Relaxed surfaces of Ca4P2O (I4/mmm)

Miller indices refer to the conventional cell with roughly a = 4.5 Å, c = 15.0 Å. A slab's termination, or an adsorbate's site, needn't be the most stable one. Unless it was free, the lattice is the bulk crystal's, which may come from another functional.

A (001) slab (8 Ca, 2 O and 4 P atoms), relaxed in r2SCAN+rVV10:
14
Lattice="4.4716 0 0 0 4.4716 0 0 0 27.7102" pbc="T T F"
Ca 0 0 7.59
P 2.236 2.236 8.036
O 0 0 10.024
Ca 2.236 0 10.082
Ca 0 2.236 10.082
P 2.236 2.236 12.148
Ca 0 0 12.707
Ca 2.236 2.236 15.004
P 0 0 15.562
Ca 2.236 0 17.628
Ca 0 2.236 17.628
O 2.236 2.236 17.686
P 0 0 19.675
Ca 2.236 2.236 20.12

A (110) slab (16 Ca, 4 O and 8 P atoms), relaxed in r2SCAN+rVV10:
28
Lattice="6.3238 0 0 -3.1619 7.4988 0 0 0 27.6676" pbc="T T F"
Ca 1.966 0 7.81
O 0.135 0 9.011
P 3.016 2.13 9.246
P -0.146 5.369 9.246
Ca -0.024 2.559 9.35
Ca 3.138 4.94 9.35
Ca 4.587 0 10.357
Ca 1.445 0 10.855
O 3.188 0 12.236
P -0.027 2.058 12.277
Ca 3.168 2.56 12.283
Ca 0.006 4.938 12.283
P 3.135 5.441 12.277
Ca 4.87 0 13.687
Ca 1.708 0 13.981
O 0.026 0 15.431
P 3.135 2.058 15.39
Ca 0.006 2.56 15.385
Ca 3.168 4.938 15.385
P -0.027 5.441 15.39
Ca 4.607 0 16.813
Ca 1.425 0 17.31
Ca 3.138 2.559 18.317
Ca -0.024 4.94 18.317
P -0.146 2.13 18.421
P 3.016 5.369 18.421
O 3.297 0 18.657
Ca 5.128 0 19.858

A (101) slab (32 Ca, 8 O and 16 P atoms), relaxed in r2SCAN+rVV10:
56
Lattice="4.4716 0 0 0 15.65 0 0 0 32.1608" pbc="T T F"
Ca 2.236 15.465 7.507
O 0 0.346 7.588
Ca 0 2.304 8.736
Ca 2.236 10.376 8.857
P 2.236 13.031 9.227
P 0 5.003 9.352
Ca 2.236 6.789 9.369
Ca 0 14.791 9.568
P 0 9.139 10.113
P 2.236 1.227 10.276
Ca 2.236 4 11.144
Ca 0 11.902 11.237
Ca 0 6.538 11.706
O 2.236 6.612 11.704
O 0 14.341 11.819
Ca 2.236 14.367 11.823
Ca 0 1.152 12.549
Ca 2.236 8.947 12.483
P 0 3.919 13.41
P 2.236 11.732 13.375
Ca 2.236 5.928 13.889
Ca 0 13.742 13.985
P 2.236 0.021 14.533
P 0 7.875 14.464
Ca 2.236 2.783 15.305
Ca 0 10.6 15.349
Ca 0 5.296 16.043
O 2.236 5.332 16.059
O 0 13.032 16.102
Ca 2.236 13.069 16.118
Ca 2.236 7.765 16.812
Ca 0 15.581 16.856
P 0 2.693 17.628
P 2.236 10.489 17.697
Ca 2.236 4.622 18.176
Ca 0 12.437 18.272
P 0 6.633 18.786
P 2.236 14.445 18.75
Ca 2.236 1.562 19.611
Ca 0 9.417 19.678
Ca 0 3.998 20.338
O 2.236 4.023 20.342
O 0 11.753 20.457
Ca 2.236 11.826 20.455
Ca 2.236 6.463 20.924
Ca 0 14.364 21.017
P 0 1.488 21.885
P 2.236 9.225 22.047
Ca 2.236 3.573 22.592
Ca 0 11.575 22.792
P 2.236 13.362 22.809
P 0 5.333 22.934
Ca 0 7.989 23.304
Ca 2.236 0.41 23.425
O 2.236 2.368 24.573
Ca 0 2.899 24.654

A (103) slab (32 Ca, 8 O and 16 P atoms), relaxed in r2SCAN+rVV10:
56
Lattice="8.9432 0 0 -2.2358 10.0609 0 0 0 28.4796" pbc="T T F"
Ca 6.718 3.399 8.03
Ca -0.093 8.607 8.042
Ca 2.331 5.41 8.287
O 2.236 0.553 8.847
Ca 4.387 1.138 9.097
Ca 0.084 1.154 9.136
P 0.151 3.999 9.15
O 6.714 1.429 9.157
P 4.386 3.943 9.256
P 2.178 7.946 9.508
P 6.75 8.058 9.673
Ca 4.465 9.558 10.548
Ca -0.194 6.179 10.924
Ca 4.746 6.217 10.857
Ca -0.007 9.689 10.947
Ca 2.225 3.094 11.124
Ca 6.708 2.845 11.184
P 4.451 1.102 12.205
P 0.035 1.172 12.247
Ca 2.243 8.086 12.465
O 4.473 8.205 12.451
O 0.003 8.204 12.621
Ca 6.7 8.289 12.603
P 6.711 5.16 12.918
P 2.209 5.153 12.994
Ca 6.621 0.09 14.147
Ca 4.384 3.331 14.188
Ca 4.473 6.722 14.204
Ca 2.323 0.021 14.291
Ca 0.087 3.263 14.333
Ca -0.001 6.691 14.276
P 2.262 8.26 15.485
P 6.704 8.253 15.562
Ca 6.714 5.124 15.876
O 4.468 5.21 15.859
O -0.002 5.208 16.029
Ca 2.228 5.328 16.015
P 6.672 2.181 16.233
P 2.256 2.251 16.275
Ca -0.001 0.507 17.296
Ca 4.483 0.259 17.356
Ca 4.479 3.724 17.533
Ca -0.275 7.196 17.623
Ca 4.666 7.234 17.555
Ca 0.006 3.856 17.932
P 6.665 5.355 18.807
P 2.293 5.467 18.971
P 0.085 9.47 19.224
O -0.007 1.923 19.322
Ca 6.624 2.199 19.343
P 4.32 9.414 19.33
Ca 2.32 2.214 19.383
O 4.472 2.8 19.632
Ca 2.14 8.003 20.193
Ca 4.565 4.806 20.438
Ca 6.696 10.014 20.449
